Relaxed surfaces of Ti2O3 (Pnma)

Miller indices refer to the conventional cell with roughly a = 7.8 Å, b = 2.9 Å, c = 8.2 Å. A slab's termination, or an adsorbate's site, needn't be the most stable one. Unless it was free, the lattice is the bulk crystal's, which may come from another functional.

A (013) slab with H2O added as an adsorbate (2 H, 97 O and 64 Ti atoms, net moment 2 μB), relaxed in r2SCAN+U with the first 52 atoms held:
163
Lattice="7.8459 0 0 0.0253 23.7904 0 0 0 21.4345" pbc="T T F"
O 2.477 4.053 5.318
O 2.575 15.93 5.338
O 1.546 9.983 5.412
O 1.547 21.885 5.375
Ti 1.645 2.577 6.113
Ti 4.044 4.596 6.144
Ti 4.127 16.614 6.112
O 5.881 17.634 6.052
Ti 2.387 20.402 6.143
Ti 7.801 22.472 6.141
O 0.38 0.956 6.177
O 3.622 6.912 6.242
Ti 2.395 8.535 6.218
Ti 7.792 10.524 6.196
O 0.483 12.864 6.232
Ti 1.726 14.523 6.203
O 3.542 18.732 6.247
O 4.974 2.819 6.304
O 6.875 20.729 6.328
O 6.894 8.781 6.371
O 5.066 14.734 6.373
O 5.779 5.582 6.6
O 6.087 11.563 6.623
O 6.069 23.453 6.584
O 2.907 0.98 6.664
O 7.702 3.54 6.724
O 1.092 6.955 6.74
O 2.964 12.93 6.747
O 1.025 18.878 6.678
O 4.189 21.311 6.709
Ti 6.529 1.771 6.802
O 4.171 9.461 6.78
Ti 6.605 13.647 6.775
O 7.737 15.405 6.766
Ti 5.392 19.506 6.836
Ti 5.317 7.658 6.942
Ti 7.568 17.345 6.856
Ti 4.206 23.253 6.948
Ti 7.644 5.449 7.01
Ti 4.223 11.398 7.017
Ti 3.806 2.475 8.004
Ti 3.936 14.41 8.038
Ti 2.458 18.421 8.043
Ti 0.125 20.36 7.995
Ti 1.501 0.603 8.101
O 1.75 2.585 8.077
Ti 0.161 8.492 8.057
Ti 1.519 12.526 8.134
O 2.156 20.477 8.09
Ti 2.484 6.535 8.162
O 2.183 8.604 8.154
O 1.863 14.588 8.21
O 3.553 4.74 8.145
O 3.633 16.655 8.086
O 0.356 22.595 8.113
O 0.417 10.71 8.185
O 6.821 18.612 8.237
O 4.833 0.743 8.364
O 6.931 6.762 8.372
O 4.907 12.677 8.424
O 0.965 17.01 8.547
O 1.014 5.08 8.633
O 2.927 22.905 8.564
O 7.428 1.274 8.693
O 2.968 11.056 8.665
O 7.467 13.21 8.729
O 4.302 19.14 8.72
O 5.654 3.286 8.772
Ti 5.444 5.348 8.806
O 4.336 7.252 8.775
O 6.195 9.301 8.81
O 6.16 21.182 8.772
Ti 7.72 3.37 8.866
Ti 4.117 9.338 8.928
Ti 6.407 11.397 8.927
O 5.632 15.325 8.868
Ti 7.71 15.309 8.904
Ti 4.07 21.199 8.861
Ti 6.346 23.242 8.871
Ti 5.416 17.364 9.13
Ti 2.492 16.214 9.799
Ti 1.455 22.178 9.872
Ti 0.187 18.313 10.028
Ti 3.723 0.413 10.051
O 1.616 0.477 10.128
O 3.529 2.563 10.142
Ti 2.473 4.417 10.055
Ti 0.164 6.401 10.095
Ti 1.506 10.336 10.076
Ti 3.784 12.379 10.104
O 2.272 18.251 10.06
O 2.253 6.463 10.168
O 0.444 8.514 10.233
O 1.693 12.403 10.152
O 3.586 14.438 10.219
O 0.385 20.388 10.155
O 6.912 4.682 10.338
O 4.952 10.67 10.333
O 4.864 22.486 10.292
O 6.936 16.588 10.399
O 0.981 3.018 10.598
O 3.015 9.033 10.581
O 1.069 14.991 10.691
O 6.046 18.998 10.724
O 2.855 20.903 10.673
O 5.669 1.17 10.763
Ti 7.695 1.295 10.823
Ti 5.431 3.245 10.758
O 4.355 5.062 10.757
O 6.131 7.211 10.846
Ti 6.375 9.193 10.83
O 7.486 11 10.795
O 5.735 13.109 10.838
O 4.269 16.916 10.831
Ti 6.312 21.058 10.778
O 7.433 22.866 10.757
Ti 4.089 7.321 10.93
Ti 7.766 13.239 10.941
Ti 5.445 15.162 10.888
Ti 3.976 19.172 10.901
Ti 2.637 2.2 11.944
Ti 3.697 10.331 11.991
O 6.824 2.742 12.134
Ti 0.293 4.302 12.09
O 2.224 4.269 12.146
O 0.204 6.254 12.145
Ti 1.357 8.038 12.133
Ti 2.5 14.08 12.102
Ti 0.333 16.26 12.091
Ti 1.449 19.958 12.115
Ti 3.59 22.157 12.065
O 3.661 0.342 12.187
O 3.711 12.27 12.227
O 0.235 18.216 12.164
O 4.915 20.62 12.203
O 4.986 8.814 12.267
O 6.877 14.697 12.256
O 1.833 10.14 12.352
O 2.928 6.991 12.628
O 1.026 12.859 12.612
O 2.873 18.753 12.563
O 7.393 20.759 12.602
O 1 1.026 12.667
Ti 5.467 1.216 12.708
O 4.325 2.901 12.66
O 4.366 14.839 12.686
Ti 6.221 19.066 12.722
Ti 0.106 22.718 12.747
Ti 3.874 5.249 12.762
Ti 6.266 7.205 12.807
O 7.512 8.83 12.76
Ti 0.102 11.125 12.797
Ti 5.517 13.179 12.787
Ti 3.814 16.946 12.813
O 2.031 15.942 12.873
O 1.911 21.841 12.911
H 0.527 1.543 13.336
O 5.398 17.615 13.546
O 6.483 23.629 13.482
O 5.459 5.72 13.606
O 6.349 11.692 13.558
O 0.377 4.075 13.949
H 7.357 4.12 14.373

A (013) slab with H2O added as an adsorbate (2 H, 97 O and 64 Ti atoms), relaxed in r2SCAN+U with the first 52 atoms held:
163
Lattice="7.8459 0 0 0.0253 23.7904 0 0 0 21.4345" pbc="T T F"
O 2.477 4.053 5.318
O 2.575 15.93 5.338
O 1.546 9.983 5.412
O 1.547 21.885 5.375
Ti 1.645 2.577 6.113
Ti 4.044 4.596 6.144
Ti 4.127 16.614 6.112
O 5.881 17.634 6.052
Ti 2.387 20.402 6.143
Ti 7.801 22.472 6.141
O 0.38 0.956 6.177
O 3.622 6.912 6.242
Ti 2.395 8.535 6.218
Ti 7.792 10.524 6.196
O 0.483 12.864 6.232
Ti 1.726 14.523 6.203
O 3.542 18.732 6.247
O 4.974 2.819 6.304
O 6.875 20.729 6.328
O 6.894 8.781 6.371
O 5.066 14.734 6.373
O 5.779 5.582 6.6
O 6.087 11.563 6.623
O 6.069 23.453 6.584
O 2.907 0.98 6.664
O 7.702 3.54 6.724
O 1.092 6.955 6.74
O 2.964 12.93 6.747
O 1.025 18.878 6.678
O 4.189 21.311 6.709
Ti 6.529 1.771 6.802
O 4.171 9.461 6.78
Ti 6.605 13.647 6.775
O 7.737 15.405 6.766
Ti 5.392 19.506 6.836
Ti 5.317 7.658 6.942
Ti 7.568 17.345 6.856
Ti 4.206 23.253 6.948
Ti 7.644 5.449 7.01
Ti 4.223 11.398 7.017
Ti 3.806 2.475 8.004
Ti 3.936 14.41 8.038
Ti 2.458 18.421 8.043
Ti 0.125 20.36 7.995
Ti 1.501 0.603 8.101
O 1.75 2.585 8.077
Ti 0.161 8.492 8.057
Ti 1.519 12.526 8.134
O 2.156 20.477 8.09
Ti 2.484 6.535 8.162
O 2.183 8.604 8.154
O 1.863 14.588 8.21
O 3.555 4.727 8.129
O 3.636 16.658 8.087
O 0.376 22.595 8.112
O 0.415 10.711 8.188
O 6.825 18.614 8.239
O 4.809 0.727 8.413
O 6.923 6.77 8.364
O 4.905 12.678 8.428
O 0.996 5.082 8.636
O 0.97 17.015 8.551
O 2.957 22.903 8.58
O 7.436 1.275 8.694
O 2.965 11.059 8.665
O 7.466 13.213 8.728
O 4.314 19.145 8.717
O 5.631 3.256 8.777
Ti 7.697 3.379 8.836
Ti 5.427 5.331 8.785
O 4.331 7.248 8.779
O 6.186 9.306 8.814
O 6.181 21.193 8.785
Ti 4.11 9.337 8.929
Ti 6.404 11.396 8.931
O 5.635 15.329 8.871
Ti 7.715 15.31 8.906
Ti 4.101 21.201 8.862
Ti 6.373 23.259 8.894
Ti 5.423 17.365 9.128
Ti 2.5 16.22 9.803
Ti 1.481 22.162 9.848
Ti 0.2 18.319 10.035
Ti 3.765 0.408 10.142
O 1.664 0.455 10.068
Ti 2.419 4.432 10.145
Ti 0.139 6.417 10.089
Ti 1.492 10.338 10.074
Ti 3.779 12.381 10.106
O 2.288 18.258 10.056
O 3.5 2.517 10.187
O 2.212 6.518 10.163
O 0.419 8.521 10.237
O 1.688 12.406 10.152
O 3.588 14.443 10.223
O 0.414 20.396 10.15
O 6.845 4.712 10.285
O 4.942 10.672 10.342
O 4.906 22.51 10.301
O 6.943 16.597 10.401
O 0.91 3.033 10.522
O 3.003 9.045 10.577
O 1.075 14.998 10.695
O 6.067 19.017 10.737
O 2.887 20.924 10.666
O 7.483 22.878 10.742
O 5.711 1.188 10.833
Ti 5.373 3.228 10.796
O 4.295 5.046 10.78
Ti 6.355 9.19 10.842
O 7.477 11.004 10.799
O 5.736 13.114 10.842
O 4.281 16.923 10.832
Ti 6.359 21.079 10.802
Ti 7.742 1.292 10.885
O 6.104 7.206 10.858
Ti 4.048 7.312 10.928
Ti 7.767 13.243 10.943
Ti 5.452 15.167 10.889
Ti 3.994 19.18 10.903
Ti 0.223 4.344 11.893
Ti 3.676 10.33 11.992
Ti 2.599 2.093 12.091
Ti 1.323 8.021 12.129
Ti 2.502 14.087 12.104
Ti 0.34 16.268 12.092
Ti 1.468 19.985 12.13
Ti 3.646 22.164 12.08
O 3.785 0.336 12.221
O 6.817 2.856 12.234
O 0.154 6.246 12.208
O 3.704 12.274 12.229
O 0.263 18.231 12.165
O 4.95 20.642 12.217
O 2.07 4.168 12.338
O 4.946 8.804 12.275
O 6.881 14.705 12.257
O 1.812 10.128 12.358
O 1.064 1.021 12.542
O 2.877 6.959 12.629
O 1.022 12.861 12.611
O 2.902 18.772 12.565
O 7.445 20.79 12.589
O 4.297 2.919 12.667
O 4.369 14.847 12.687
Ti 6.262 19.094 12.735
Ti 0.191 22.864 12.727
Ti 5.582 1.272 12.839
Ti 3.808 5.192 12.761
Ti 6.207 7.197 12.818
O 7.473 8.819 12.761
Ti 0.093 11.126 12.797
Ti 5.514 13.182 12.79
Ti 3.832 16.958 12.817
O 2.041 15.957 12.872
O 1.972 21.874 12.892
O 5.422 17.634 13.535
O 6.504 23.558 13.499
O 5.381 5.698 13.621
O 6.348 11.702 13.57
H 5.613 3.118 14.651
O 5.66 2.177 14.88
H 6.509 2.032 15.312

A (013) slab with H2O added as an adsorbate (2 H, 97 O and 64 Ti atoms, net moment 2 μB), relaxed in r2SCAN+U with the first 52 atoms held:
163
Lattice="7.8459 0 0 0.0253 23.7904 0 0 0 21.4345" pbc="T T F"
O 2.477 4.053 5.318
O 2.575 15.93 5.338
O 1.546 9.983 5.412
O 1.547 21.885 5.375
Ti 1.645 2.577 6.113
Ti 4.044 4.596 6.144
Ti 4.127 16.614 6.112
O 5.881 17.634 6.052
Ti 2.387 20.402 6.143
Ti 7.801 22.472 6.141
O 0.38 0.956 6.177
O 3.622 6.912 6.242
Ti 2.395 8.535 6.218
Ti 7.792 10.524 6.196
O 0.483 12.864 6.232
Ti 1.726 14.523 6.203
O 3.542 18.732 6.247
O 4.974 2.819 6.304
O 6.875 20.729 6.328
O 6.894 8.781 6.371
O 5.066 14.734 6.373
O 5.779 5.582 6.6
O 6.087 11.563 6.623
O 6.069 23.453 6.584
O 2.907 0.98 6.664
O 7.702 3.54 6.724
O 1.092 6.955 6.74
O 2.964 12.93 6.747
O 1.025 18.878 6.678
O 4.189 21.311 6.709
Ti 6.529 1.771 6.802
O 4.171 9.461 6.78
Ti 6.605 13.647 6.775
O 7.737 15.405 6.766
Ti 5.392 19.506 6.836
Ti 5.317 7.658 6.942
Ti 7.568 17.345 6.856
Ti 4.206 23.253 6.948
Ti 7.644 5.449 7.01
Ti 4.223 11.398 7.017
Ti 3.806 2.475 8.004
Ti 3.936 14.41 8.038
Ti 2.458 18.421 8.043
Ti 0.125 20.36 7.995
Ti 1.501 0.603 8.101
O 1.75 2.585 8.077
Ti 0.161 8.492 8.057
Ti 1.519 12.526 8.134
O 2.156 20.477 8.09
Ti 2.484 6.535 8.162
O 2.183 8.604 8.154
O 1.863 14.588 8.21
O 3.553 4.74 8.144
O 3.633 16.655 8.086
O 0.354 22.594 8.114
O 0.416 10.71 8.185
O 6.822 18.612 8.237
O 4.832 0.743 8.365
O 6.932 6.761 8.373
O 4.906 12.677 8.426
O 0.965 17.011 8.548
O 1.015 5.08 8.632
O 2.925 22.905 8.565
O 7.428 1.274 8.693
O 2.967 11.056 8.666
O 7.467 13.21 8.728
O 4.302 19.14 8.719
O 5.653 3.284 8.772
Ti 5.444 5.348 8.806
O 4.337 7.252 8.775
O 6.195 9.301 8.811
O 6.158 21.183 8.773
Ti 7.719 3.37 8.864
Ti 4.117 9.338 8.928
Ti 6.407 11.398 8.928
O 5.632 15.325 8.869
Ti 7.71 15.309 8.904
Ti 4.068 21.199 8.862
Ti 6.345 23.243 8.873
Ti 5.415 17.367 9.131
Ti 2.493 16.215 9.798
Ti 1.452 22.18 9.872
Ti 0.188 18.314 10.028
Ti 3.722 0.415 10.054
O 1.611 0.47 10.128
O 3.528 2.563 10.145
Ti 2.474 4.417 10.054
Ti 0.164 6.401 10.097
Ti 1.506 10.337 10.079
Ti 3.783 12.379 10.104
O 2.273 18.25 10.059
O 2.253 6.463 10.167
O 0.444 8.514 10.233
O 1.692 12.403 10.152
O 3.586 14.437 10.22
O 0.384 20.39 10.155
O 6.912 4.683 10.333
O 4.951 10.67 10.333
O 4.863 22.486 10.294
O 6.937 16.59 10.4
O 0.981 3.018 10.594
O 3.015 9.034 10.581
O 1.071 14.992 10.693
O 6.043 18.999 10.724
O 2.852 20.906 10.672
O 5.67 1.17 10.765
Ti 7.695 1.296 10.823
Ti 5.43 3.247 10.76
O 4.356 5.063 10.755
O 6.134 7.21 10.848
Ti 6.375 9.192 10.831
O 7.486 10.999 10.796
O 5.737 13.109 10.839
O 4.269 16.915 10.831
Ti 6.308 21.058 10.777
O 7.432 22.865 10.759
Ti 4.091 7.321 10.931
Ti 7.767 13.239 10.943
Ti 5.446 15.163 10.888
Ti 3.973 19.173 10.901
Ti 2.638 2.204 11.948
Ti 3.699 10.33 11.991
O 6.825 2.745 12.134
Ti 0.298 4.298 12.081
O 2.23 4.271 12.139
O 0.206 6.247 12.149
Ti 1.357 8.036 12.133
Ti 2.5 14.081 12.101
Ti 0.333 16.26 12.092
Ti 1.446 19.959 12.118
Ti 3.591 22.16 12.066
O 3.661 0.343 12.19
O 3.709 12.27 12.227
O 0.236 18.219 12.163
O 4.915 20.624 12.204
O 4.988 8.813 12.266
O 6.876 14.7 12.256
O 1.833 10.141 12.351
O 2.93 6.993 12.629
O 1.022 12.858 12.61
O 2.876 18.754 12.564
O 7.395 20.762 12.601
O 1 1.025 12.665
Ti 5.464 1.219 12.712
O 4.328 2.904 12.662
O 4.363 14.839 12.685
Ti 6.22 19.067 12.723
Ti 3.875 5.251 12.761
Ti 6.27 7.199 12.81
O 7.514 8.827 12.762
Ti 0.102 11.12 12.798
Ti 5.515 13.178 12.789
Ti 3.813 16.945 12.815
Ti 0.106 22.722 12.751
O 2.031 15.944 12.876
O 1.91 21.845 12.906
H 0.535 1.556 13.329
O 5.4 17.616 13.545
O 6.483 23.637 13.486
O 5.461 5.713 13.602
O 6.348 11.692 13.558
O 0.412 4.027 13.939
H 7.384 3.976 14.346

A (013) slab with H2O added as an adsorbate (2 H, 97 O and 64 Ti atoms), relaxed in r2SCAN+U with the first 52 atoms held:
163
Lattice="7.8459 0 0 0.0253 23.7904 0 0 0 21.4345" pbc="T T F"
O 2.477 4.053 5.318
O 2.575 15.93 5.338
O 1.546 9.983 5.412
O 1.547 21.885 5.375
Ti 1.645 2.577 6.113
Ti 4.044 4.596 6.144
Ti 4.127 16.614 6.112
O 5.881 17.634 6.052
Ti 2.387 20.402 6.143
Ti 7.801 22.472 6.141
O 0.38 0.956 6.177
O 3.622 6.912 6.242
Ti 2.395 8.535 6.218
Ti 7.792 10.524 6.196
O 0.483 12.864 6.232
Ti 1.726 14.523 6.203
O 3.542 18.732 6.247
O 4.974 2.819 6.304
O 6.875 20.729 6.328
O 6.894 8.781 6.371
O 5.066 14.734 6.373
O 5.779 5.582 6.6
O 6.087 11.563 6.623
O 6.069 23.453 6.584
O 2.907 0.98 6.664
O 7.702 3.54 6.724
O 1.092 6.955 6.74
O 2.964 12.93 6.747
O 1.025 18.878 6.678
O 4.189 21.311 6.709
Ti 6.529 1.771 6.802
O 4.171 9.461 6.78
Ti 6.605 13.647 6.775
O 7.737 15.405 6.766
Ti 5.392 19.506 6.836
Ti 5.317 7.658 6.942
Ti 7.568 17.345 6.856
Ti 4.206 23.253 6.948
Ti 7.644 5.449 7.01
Ti 4.223 11.398 7.017
Ti 3.806 2.475 8.004
Ti 3.936 14.41 8.038
Ti 2.458 18.421 8.043
Ti 0.125 20.36 7.995
Ti 1.501 0.603 8.101
O 1.75 2.585 8.077
Ti 0.161 8.492 8.057
Ti 1.519 12.526 8.134
O 2.156 20.477 8.09
Ti 2.484 6.535 8.162
O 2.183 8.604 8.154
O 1.863 14.588 8.21
O 3.564 4.725 8.133
O 3.635 16.658 8.086
O 0.369 22.599 8.116
O 0.415 10.713 8.187
O 6.825 18.614 8.239
O 4.801 0.722 8.408
O 6.924 6.765 8.37
O 4.905 12.68 8.426
O 0.969 17.014 8.55
O 0.999 5.083 8.641
O 2.948 22.899 8.576
O 7.443 1.279 8.693
O 2.965 11.059 8.663
O 7.466 13.214 8.727
O 4.313 19.142 8.717
O 5.641 3.255 8.772
Ti 7.719 3.379 8.843
Ti 5.43 5.326 8.796
O 4.331 7.248 8.78
O 6.183 9.308 8.806
O 6.181 21.193 8.789
Ti 4.108 9.335 8.927
Ti 6.404 11.4 8.924
O 5.635 15.329 8.87
Ti 7.714 15.31 8.905
Ti 4.097 21.193 8.858
Ti 6.371 23.272 8.914
Ti 5.422 17.363 9.127
Ti 2.498 16.217 9.8
Ti 1.477 22.155 9.852
Ti 0.197 18.316 10.035
Ti 3.737 0.384 10.119
O 1.664 0.461 10.064
Ti 0.144 6.401 10.103
Ti 1.492 10.339 10.071
Ti 3.778 12.383 10.103
O 2.285 18.252 10.057
O 3.518 2.503 10.199
Ti 2.423 4.441 10.176
O 2.217 6.523 10.173
O 0.418 8.525 10.226
O 1.689 12.408 10.15
O 3.588 14.444 10.221
O 0.409 20.391 10.155
O 6.861 4.698 10.317
O 4.942 10.676 10.334
O 4.89 22.494 10.296
O 6.941 16.596 10.401
O 0.925 3.047 10.545
O 3.005 9.047 10.579
O 1.074 14.998 10.695
O 6.062 19.013 10.738
O 2.876 20.903 10.664
O 5.721 1.13 10.776
Ti 5.377 3.222 10.786
O 4.314 5.038 10.809
O 6.098 7.218 10.848
Ti 6.358 9.202 10.826
O 7.477 11.01 10.792
O 5.736 13.116 10.842
O 4.279 16.921 10.833
Ti 6.356 21.073 10.803
O 7.489 22.87 10.758
Ti 7.757 1.295 10.88
Ti 4.053 7.316 10.929
Ti 7.766 13.244 10.942
Ti 5.451 15.167 10.889
Ti 3.987 19.167 10.906
Ti 0.232 4.328 11.963
Ti 3.678 10.337 11.99
Ti 2.605 2.086 12.097
Ti 1.334 8.026 12.112
Ti 2.5 14.086 12.104
Ti 0.339 16.265 12.094
Ti 1.455 19.978 12.134
Ti 3.624 22.137 12.063
O 3.762 0.303 12.188
O 6.821 2.766 12.16
O 0.155 6.28 12.165
O 3.704 12.278 12.227
O 0.256 18.228 12.167
O 4.942 20.636 12.217
O 2.12 4.165 12.327
O 4.956 8.822 12.272
O 6.879 14.706 12.257
O 1.815 10.137 12.352
O 1.075 1.012 12.542
O 2.898 6.964 12.631
O 1.021 12.863 12.609
O 2.895 18.766 12.567
O 7.434 20.789 12.597
Ti 5.548 1.21 12.725
O 4.32 2.838 12.73
O 7.482 8.841 12.744
O 4.367 14.848 12.687
Ti 6.254 19.089 12.737
Ti 0.188 22.865 12.746
Ti 3.809 5.199 12.786
Ti 6.219 7.238 12.799
Ti 0.092 11.125 12.792
Ti 5.514 13.183 12.79
Ti 3.828 16.953 12.819
O 2.038 15.954 12.874
O 1.959 21.864 12.898
O 5.418 17.631 13.539
O 6.504 23.605 13.524
O 5.428 5.721 13.629
O 6.347 11.702 13.566
O 7.663 4.414 14.134
H 6.763 4.859 14.116
H 7.478 3.5 14.378

A (013) slab (96 O and 64 Ti atoms), relaxed in r2SCAN+U with the first 52 atoms held:
160
Lattice="7.8459 0 0 0.0253 23.7904 0 0 0 21.4345" pbc="T T F"
O 2.477 4.053 5.318
O 2.575 15.93 5.338
O 1.546 9.983 5.412
O 1.547 21.885 5.375
Ti 1.645 2.577 6.113
Ti 4.044 4.596 6.144
Ti 4.127 16.614 6.112
O 5.881 17.634 6.052
Ti 2.387 20.402 6.143
Ti 7.801 22.472 6.141
O 0.38 0.956 6.177
O 3.622 6.912 6.242
Ti 2.395 8.535 6.218
Ti 7.792 10.524 6.196
O 0.483 12.864 6.232
Ti 1.726 14.523 6.203
O 3.542 18.732 6.247
O 4.974 2.819 6.304
O 6.875 20.729 6.328
O 6.894 8.781 6.371
O 5.066 14.734 6.373
O 5.779 5.582 6.6
O 6.087 11.563 6.623
O 6.069 23.453 6.584
O 2.907 0.98 6.664
O 7.702 3.54 6.724
O 1.092 6.955 6.74
O 2.964 12.93 6.747
O 1.025 18.878 6.678
O 4.189 21.311 6.709
Ti 6.529 1.771 6.802
O 4.171 9.461 6.78
Ti 6.605 13.647 6.775
O 7.737 15.405 6.766
Ti 5.392 19.506 6.836
Ti 5.317 7.658 6.942
Ti 7.568 17.345 6.856
Ti 4.206 23.253 6.948
Ti 7.644 5.449 7.01
Ti 4.223 11.398 7.017
Ti 3.806 2.475 8.004
Ti 3.936 14.41 8.038
Ti 2.458 18.421 8.043
Ti 0.125 20.36 7.995
Ti 1.501 0.603 8.101
O 1.75 2.585 8.077
Ti 0.161 8.492 8.057
Ti 1.519 12.526 8.134
O 2.156 20.477 8.09
Ti 2.484 6.535 8.162
O 2.183 8.604 8.154
O 1.863 14.588 8.21
O 3.533 4.71 8.139
O 3.636 16.659 8.087
O 0.371 22.604 8.116
O 0.414 10.71 8.188
O 6.825 18.615 8.239
O 4.8 0.724 8.412
O 6.921 6.777 8.358
O 4.905 12.678 8.428
O 0.97 5.077 8.612
O 0.969 17.014 8.55
O 2.95 22.902 8.58
O 7.442 1.287 8.692
O 2.965 11.058 8.664
O 7.466 13.212 8.727
O 4.314 19.145 8.717
O 5.612 3.25 8.77
Ti 7.668 3.395 8.85
Ti 5.436 5.331 8.782
O 4.328 7.232 8.778
O 6.188 9.302 8.818
O 6.182 21.198 8.79
Ti 4.109 9.334 8.928
Ti 6.404 11.394 8.932
O 5.635 15.329 8.87
Ti 7.714 15.308 8.906
Ti 4.099 21.197 8.861
Ti 6.375 23.276 8.916
Ti 5.423 17.363 9.128
Ti 2.498 16.216 9.801
Ti 1.477 22.159 9.852
Ti 2.477 4.366 9.993
Ti 0.198 18.318 10.036
Ti 3.743 0.391 10.135
O 1.665 0.468 10.061
Ti 0.107 6.416 10.114
Ti 1.493 10.332 10.077
O 1.687 12.404 10.15
Ti 3.777 12.378 10.105
O 2.286 18.255 10.057
O 3.507 2.502 10.206
O 2.226 6.435 10.158
O 3.588 14.442 10.221
O 0.412 20.395 10.154
O 6.805 4.705 10.274
O 0.429 8.513 10.251
O 4.94 10.669 10.34
O 4.898 22.503 10.298
O 6.942 16.597 10.401
O 0.947 3.102 10.516
O 2.999 9.033 10.574
O 1.074 14.996 10.694
O 6.064 19.017 10.739
O 2.882 20.912 10.663
O 5.732 1.16 10.789
Ti 5.391 3.236 10.797
O 4.252 5.019 10.822
Ti 6.355 9.191 10.848
O 7.477 11.004 10.799
O 5.737 13.112 10.842
O 4.278 16.921 10.833
Ti 6.361 21.079 10.804
O 7.491 22.882 10.756
Ti 7.774 1.319 10.878
O 6.086 7.204 10.868
Ti 4.027 7.297 10.936
Ti 7.767 13.239 10.944
Ti 5.451 15.164 10.89
Ti 3.989 19.17 10.905
Ti 0.247 4.335 11.974
Ti 3.673 10.327 11.989
Ti 2.613 2.093 12.146
Ti 2.5 14.082 12.105
Ti 0.339 16.265 12.093
Ti 1.461 19.981 12.136
Ti 3.633 22.145 12.071
O 3.786 0.311 12.197
O 6.831 2.798 12.182
O 0.149 6.261 12.217
Ti 1.315 8.021 12.166
O 3.705 12.272 12.228
O 0.26 18.23 12.166
O 4.946 20.641 12.218
O 4.939 8.812 12.281
O 6.879 14.705 12.256
O 1.815 10.128 12.362
O 1.086 1.003 12.533
O 2.08 4.119 12.478
O 2.865 6.962 12.628
O 1.021 12.859 12.609
O 2.9 18.768 12.566
O 7.439 20.793 12.595
Ti 5.584 1.235 12.743
O 4.341 2.849 12.724
O 4.368 14.845 12.686
Ti 6.258 19.092 12.737
Ti 0.191 22.871 12.743
Ti 3.79 5.153 12.81
Ti 6.197 7.213 12.834
O 7.462 8.842 12.771
Ti 0.089 11.116 12.799
Ti 5.513 13.18 12.791
Ti 3.831 16.952 12.819
O 2.039 15.955 12.871
O 1.966 21.868 12.896
O 5.422 17.63 13.535
O 6.509 23.597 13.521
O 5.36 5.738 13.614
O 6.349 11.705 13.573
